Relaxed surfaces of MgHf2N2Se2 (R-3m)

Miller indices refer to the conventional cell with roughly a = 3.6 Å, c = 29.4 Å. A slab's termination, or an adsorbate's site, needn't be the most stable one. Unless it was free, the lattice is the bulk crystal's, which may come from another functional.

A (01-15) slab (6 Hf, 3 Mg, 6 N and 6 Se atoms), relaxed in RPBE:
21
Lattice="3.7082 0 0 1.8541 11.3009 0 0 0 22.4277" pbc="T T F"
N 3.708 3.864 7.754
Se 3.708 0.569 7.924
Se 1.854 7.742 8.212
Mg 3.708 9.934 8.239
Hf 1.854 2.995 8.345
Hf 3.708 5.587 8.846
N 1.854 4.773 9.569
N 1.854 2.136 10.309
Se 3.708 10.134 10.838
Hf 3.708 1.243 10.88
Mg 1.854 8.259 11.214
Hf 1.854 3.974 11.547
Se 3.708 6.384 11.59
N 3.708 3.081 12.118
N 3.708 0.444 12.859
Hf 3.708 10.931 13.582
Hf 3.708 2.222 14.083
Mg 3.708 6.584 14.189
Se 1.854 8.776 14.216
Se 1.854 4.648 14.504
N 1.854 1.353 14.674

A (01-15) slab with H added as an adsorbate (1 H, 12 Hf, 6 Mg, 12 N and 12 Se atoms, net moment 0.3 μB), relaxed in RPBE with the first 26 atoms held:
43
Lattice="7.4163 0 0 1.8541 11.3009 0 0 0 22.4277" pbc="T T F"
N 3.708 3.864 6.504
N 7.416 3.864 6.504
Se 3.708 0.569 6.674
Se 7.416 0.569 6.674
Se 1.854 7.742 6.962
Se 5.562 7.742 6.962
Mg 3.708 9.934 6.989
Mg 7.416 9.934 6.989
Hf 1.854 2.995 7.095
Hf 5.562 2.995 7.095
Hf 3.708 5.587 7.596
Hf 7.416 5.587 7.596
N 1.854 4.773 8.319
N 5.562 4.773 8.319
N 1.854 2.136 9.059
N 5.562 2.136 9.059
Hf 3.708 1.243 9.63
Hf 7.416 1.243 9.63
Se 3.708 10.134 9.588
Se 7.416 10.134 9.588
Mg 1.854 8.259 9.964
Mg 5.562 8.259 9.964
Hf 1.854 3.974 10.297
Hf 5.562 3.974 10.297
Se 3.708 6.384 10.34
Se 7.416 6.384 10.34
N 3.731 3.087 10.877
N 7.393 3.082 10.878
N 3.693 0.442 11.626
N 7.433 0.429 11.632
Hf 3.716 10.857 12.297
Hf 7.409 10.944 12.34
Hf 3.715 2.238 12.803
Hf 7.41 2.228 12.802
Mg 3.707 6.565 12.934
Mg 7.423 6.556 12.927
Se 1.866 8.739 12.981
Se 5.562 8.795 12.992
Se 1.854 4.546 13.293
Se 5.563 4.682 13.305
N 5.56 1.412 13.395
N 1.857 1.224 13.654
H 1.86 1.067 14.67
